Relaxed structures: R-3 CaSnO3(01-12) on P-3m1 Pr2O2S(01-11)

3 cells of CaSnO3(01-12) on 3 of Pr2O2S(01-11), with [20-2-1] along [1-213]; the film is strained by −2.4% and −4.6% in the plane and +3.9% along its normal. The learned potential PET-MAD placed the film on the substrate, for up to three pairs of terminations. DFT then relaxed up to 6 Å on each side of the interface, with the rest of the substrate held and the rest of the film rigid, and the same atoms of each slab alone.

The interface (30 Ca, 126 O, 36 Pr, 18 S and 30 Sn atoms), relaxed in r2SCAN+rVV10:
240
Lattice="-1.9985 7.6879 0 -11.9907 0 0 0 0 51.84" pbc="T T F"
O -11.994 3.482 6.753
O -7.997 3.482 6.753
O -4 3.482 6.753
Pr -9.997 2.394 7.315
Pr -6 2.394 7.315
Pr -2.003 2.394 7.315
S -11.993 0.071 7.358
S -7.996 0.071 7.358
S -3.999 0.071 7.358
Pr -11.993 5.55 7.734
Pr -7.996 5.55 7.734
Pr -3.999 5.55 7.734
O -9.993 4.513 8.502
O -5.996 4.513 8.502
O -1.999 4.513 8.502
O -9.994 1.885 9.67
O -5.997 1.885 9.67
O -2 1.885 9.67
Pr -11.993 0.79 10.417
Pr -7.996 0.79 10.417
Pr -3.999 0.79 10.417
S -11.993 6.246 10.613
S -7.996 6.246 10.613
S -3.999 6.246 10.613
Pr -9.993 4.01 10.809
Pr -5.996 4.01 10.809
Pr -1.999 4.01 10.809
O -11.991 2.922 11.554
O -7.994 2.922 11.554
O -3.997 2.922 11.554
O -11.991 0.299 12.816
O -7.994 0.299 12.816
O -3.997 0.299 12.816
Pr -11.991 6.911 13.566
Pr -7.994 6.911 13.566
Pr -3.997 6.911 13.566
S -9.992 4.675 13.73
S -5.995 4.675 13.73
S -1.998 4.675 13.73
Pr -11.991 2.439 13.895
Pr -7.994 2.439 13.895
Pr -3.997 2.439 13.895
O -9.992 1.364 14.645
O -5.995 1.364 14.645
O -1.998 1.364 14.645
O -11.991 6.429 15.907
O -7.994 6.429 15.907
O -3.997 6.429 15.907
Pr -9.992 5.353 16.656
Pr -5.995 5.353 16.656
Pr -1.998 5.353 16.656
S -11.991 3.117 16.821
S -7.994 3.117 16.821
S -3.997 3.117 16.821
Pr -9.992 0.881 16.986
Pr -5.995 0.881 16.986
Pr -1.998 0.881 16.986
O -9.992 7.493 17.735
O -5.995 7.493 17.735
O -1.998 7.493 17.735
O -10.015 4.876 19.004
O -6.01 4.866 18.996
O -1.96 4.874 18.991
Pr -3.994 3.803 19.666
Pr -11.958 3.777 19.814
Pr -8.03 3.794 19.777
S -6.013 1.585 19.941
S -1.977 1.56 19.931
S -9.999 1.54 19.977
Pr -10.007 7.037 20.084
Pr -5.996 7.005 20.098
Pr -1.977 7.002 20.067
O -3.962 5.922 20.804
O -8.017 5.959 20.779
O -11.994 5.949 20.873
O -4.014 3.276 21.932
O -11.853 3.259 22.145
O -8.049 3.326 22.137
Pr -2.112 2.203 22.792
Pr -5.993 2.333 22.801
S -4.008 0 22.974
S -7.963 0.097 23.085
Pr -10.002 2.252 23.148
Pr -3.886 5.307 23.092
Pr -11.941 5.47 23.21
Pr -7.96 5.511 23.15
S -2.139 7.675 23.212
O -1.845 4.332 23.646
O -5.933 4.482 23.774
O -10.004 4.471 24.103
O -3.516 2.97 24.866
O -10.441 1.217 25.405
O -7.982 6.017 25.505
O -12.655 5.832 25.664
Ca -8.31 0.647 25.849
O -8.226 3.002 25.815
Ca -5.818 5.749 25.761
Sn -13.822 7.486 25.816
Ca -1.365 3.565 25.921
O -3.788 0.283 26.107
Sn -9.359 4.677 26.082
Sn -4.559 2.104 26.258
O -3.511 6.417 26.398
O -0.939 1.378 26.658
O -6.308 1.308 26.786
O -11.114 3.944 26.789
O -5.471 3.831 26.975
O -10.153 6.433 27.015
Sn -2.433 0.354 27.598
Ca -10.787 1.973 27.735
Sn -7.226 2.985 27.662
Sn -11.885 5.682 27.668
Ca -7.977 6.965 27.764
O -13.063 7.331 27.853
O -3.431 2.188 27.964
O -8.346 4.623 27.986
Ca -3.622 4.753 27.975
O -1.409 4.35 28.241
O -8.635 1.584 28.282
O -5.746 6.494 28.268
O -1.863 0.065 29.553
O -6.57 2.671 29.6
O -11.302 5.306 29.618
O -11.566 2.212 29.923
O -8.846 7.313 29.944
Ca -4.401 2.372 30.05
Ca -13.686 7.516 30.042
O -4.264 4.706 30.052
Ca -9.118 4.951 30.074
Sn -7.994 1.286 30.199
Sn -12.688 3.877 30.18
Sn -5.336 6.417 30.253
O -9.665 0.438 30.96
O -2.338 3.001 30.96
O -7.001 5.564 30.96
O -4.23 0.41 31.119
O -8.893 2.972 31.119
O -1.566 5.535 31.119
Sn -10.568 2.118 31.868
Sn -3.24 4.68 31.868
Sn -7.903 7.243 31.868
Ca -2.173 1.039 32.029
Ca -6.836 3.602 32.029
Ca -11.499 6.164 32.029
O -7.029 1.226 32.124
O -11.692 3.788 32.124
O -4.364 6.351 32.124
O -11.995 0.714 32.446
O -4.667 3.277 32.446
O -9.33 5.84 32.446
O -10.018 1.82 33.834
O -2.691 4.382 33.834
O -7.354 6.945 33.834
O -2.992 1.307 34.155
Ca -7.849 1.495 34.25
O -7.656 3.87 34.155
Ca -12.512 4.057 34.25
O -12.319 6.433 34.155
Ca -5.184 6.62 34.25
Sn -11.444 0.415 34.412
Sn -4.116 2.978 34.412
Sn -8.78 5.54 34.412
O -5.792 2.123 35.16
O -10.455 4.686 35.16
O -3.127 7.248 35.16
O -12.348 2.095 35.318
O -5.02 4.657 35.318
O -9.683 7.22 35.318
Sn -2.031 1.24 36.068
Sn -6.694 3.803 36.068
Sn -11.357 6.365 36.068
Ca -5.627 0.161 36.229
Ca -10.29 2.724 36.229
Ca -2.962 5.286 36.229
O -10.483 0.348 36.324
O -3.155 2.911 36.324
O -7.818 5.473 36.324
O -8.121 2.399 36.645
O -12.784 4.962 36.645
O -5.456 7.524 36.645
O -1.482 0.942 38.033
O -6.145 3.505 38.033
O -10.808 6.067 38.033
O -6.446 0.43 38.355
Ca -11.303 0.617 38.449
O -11.11 2.992 38.355
Ca -3.975 3.179 38.449
O -3.782 5.555 38.355
Ca -8.638 5.742 38.449
Sn -7.571 2.1 38.611
Sn -12.233 4.662 38.611
Sn -4.906 7.225 38.611
O -9.246 1.245 39.359
O -1.918 3.808 39.359
O -6.581 6.371 39.359
O -3.811 1.217 39.518
O -8.474 3.78 39.518
O -13.137 6.342 39.518
Sn -5.469 0.361 40.278
Sn -10.132 2.924 40.278
Sn -2.804 5.486 40.278
Ca -1.722 1.821 40.38
Ca -6.385 4.384 40.38
Ca -11.048 6.946 40.38
O -6.601 2.027 40.522
O -11.264 4.589 40.522
O -3.937 7.152 40.522
O -11.554 1.526 40.872
O -4.226 4.089 40.872
O -8.889 6.651 40.872
O -4.885 0.07 42.228
O -9.548 2.632 42.228
O -2.22 5.195 42.228
O -2.495 2.08 42.456
O -7.158 4.643 42.456
O -11.822 7.205 42.456
Ca -7.368 2.221 42.695
Ca -12.031 4.783 42.695
Ca -4.703 7.346 42.695
Sn -10.934 1.198 42.819
Sn -3.607 3.76 42.819
Sn -8.27 6.323 42.819
O -0.582 0.273 43.573
O -5.245 2.836 43.573
O -9.908 5.398 43.573
O -7.173 0.269 43.837
O -11.836 2.832 43.837
O -4.509 5.394 43.837
Sn -1.607 1.98 44.323
Sn -6.27 4.543 44.323
Sn -10.933 7.105 44.323
O -9.863 1.162 44.644
O -2.535 3.724 44.644
O -7.198 6.287 44.644
Ca -5.054 0.871 44.767
Ca -9.717 3.433 44.767
Ca -2.39 5.996 44.767
O -2.861 0.67 45.043
O -7.524 3.233 45.043
O -12.187 5.795 45.043

The strained slab of R-3 CaSnO3(01-12) alone (30 Ca, 90 O and 30 Sn atoms), relaxed in r2SCAN+rVV10:
150
Lattice="-1.9985 7.6879 0 -11.9907 0 0 0 0 33.6" pbc="T T F"
O -10.624 0.975 7.001
O -3.296 3.538 7.002
O -7.96 6.101 7.001
Ca -8.437 0.789 7.298
Ca -1.109 3.352 7.297
Ca -5.772 5.914 7.298
O -3.634 0.497 7.41
O -8.297 3.059 7.41
O -12.961 5.622 7.41
Sn -4.55 2.243 7.733
Sn -9.213 4.805 7.733
Sn -13.876 7.368 7.733
O -6.311 1.39 8.201
O -10.974 3.953 8.201
O -3.647 6.515 8.201
O -0.911 1.383 8.474
O -5.574 3.946 8.474
O -10.237 6.508 8.474
Sn -2.549 0.455 9.222
Sn -7.212 3.018 9.221
Sn -11.875 5.58 9.222
Ca -10.78 2.006 9.356
Ca -3.452 4.569 9.355
Ca -8.115 7.131 9.356
O -3.663 2.135 9.588
O -8.326 4.698 9.588
O -12.989 7.26 9.588
O -8.604 1.588 9.815
O -1.276 4.15 9.815
O -5.939 6.713 9.815
O -1.93 0.123 11.161
O -6.593 2.686 11.161
O -11.256 5.249 11.161
O -11.549 2.196 11.523
O -4.221 4.759 11.522
O -8.884 7.321 11.522
Ca -4.436 2.401 11.67
Ca -9.099 4.964 11.67
Ca -13.762 7.527 11.67
Sn -8.015 1.298 11.768
Sn -12.678 3.861 11.768
Sn -5.351 6.423 11.768
O -9.673 0.442 12.524
O -2.345 3.004 12.524
O -7.008 5.567 12.524
O -4.238 0.413 12.682
O -8.901 2.975 12.682
O -1.573 5.538 12.682
Sn -10.575 2.121 13.431
Sn -3.248 4.684 13.431
Sn -7.911 7.246 13.431
Ca -2.18 1.042 13.593
Ca -6.843 3.605 13.593
Ca -11.507 6.167 13.593
O -7.036 1.229 13.688
O -11.699 3.792 13.688
O -4.372 6.354 13.688
O -12.002 0.717 14.009
O -4.675 3.28 14.009
O -9.338 5.843 14.009
O -10.026 1.823 15.397
O -2.698 4.385 15.397
O -7.361 6.948 15.397
O -3 1.31 15.718
O -7.663 3.873 15.718
O -12.326 6.436 15.718
Ca -7.856 1.498 15.813
Ca -12.519 4.06 15.813
Ca -5.192 6.623 15.813
Sn -11.452 0.418 15.975
Sn -4.124 2.981 15.975
Sn -8.787 5.543 15.975
O -5.799 2.126 16.723
O -10.463 4.689 16.723
O -3.135 7.252 16.723
O -12.355 2.098 16.881
O -5.027 4.66 16.881
O -9.69 7.223 16.881
Sn -2.038 1.243 17.631
Sn -6.702 3.806 17.631
Sn -11.365 6.368 17.631
Ca -5.634 0.164 17.792
Ca -10.297 2.727 17.792
Ca -2.97 5.29 17.792
O -10.49 0.351 17.887
O -3.163 2.914 17.887
O -7.826 5.476 17.887
O -8.128 2.402 18.209
O -12.792 4.965 18.209
O -5.464 7.527 18.209
O -1.489 0.945 19.597
O -6.152 3.508 19.597
O -10.815 6.07 19.597
O -6.454 0.433 19.918
O -11.117 2.995 19.918
O -3.789 5.558 19.918
Ca -11.31 0.62 20.012
Ca -3.983 3.183 20.012
Ca -8.646 5.745 20.012
Sn -7.578 2.103 20.175
Sn -12.241 4.666 20.175
Sn -4.913 7.228 20.175
O -9.253 1.248 20.922
O -1.926 3.811 20.922
O -6.589 6.374 20.922
O -3.818 1.22 21.081
O -8.481 3.783 21.081
O -13.145 6.345 21.081
Sn -5.477 0.364 21.841
Sn -10.14 2.927 21.841
Sn -2.812 5.489 21.841
Ca -1.73 1.824 21.943
Ca -6.393 4.387 21.943
Ca -11.056 6.949 21.943
O -6.609 2.03 22.086
O -11.272 4.593 22.086
O -3.944 7.155 22.086
O -11.561 1.529 22.436
O -4.234 4.092 22.436
O -8.897 6.654 22.436
O -4.892 0.073 23.791
O -9.555 2.635 23.791
O -2.228 5.198 23.791
O -2.503 2.083 24.019
O -7.166 4.646 24.019
O -11.829 7.208 24.019
Ca -7.375 2.224 24.258
Ca -12.038 4.786 24.258
Ca -4.711 7.349 24.258
Sn -10.942 1.201 24.382
Sn -3.614 3.763 24.382
Sn -8.277 6.326 24.382
O -0.59 0.276 25.136
O -5.253 2.839 25.136
O -9.916 5.401 25.136
O -7.181 0.272 25.4
O -11.844 2.835 25.4
O -4.516 5.397 25.4
Sn -1.614 1.983 25.886
Sn -6.277 4.546 25.886
Sn -10.94 7.108 25.886
O -9.87 1.165 26.207
O -2.543 3.728 26.207
O -7.206 6.29 26.207
Ca -5.062 0.874 26.331
Ca -9.725 3.437 26.331
Ca -2.397 5.999 26.331
O -2.869 0.673 26.606
O -7.532 3.236 26.606
O -12.195 5.799 26.606
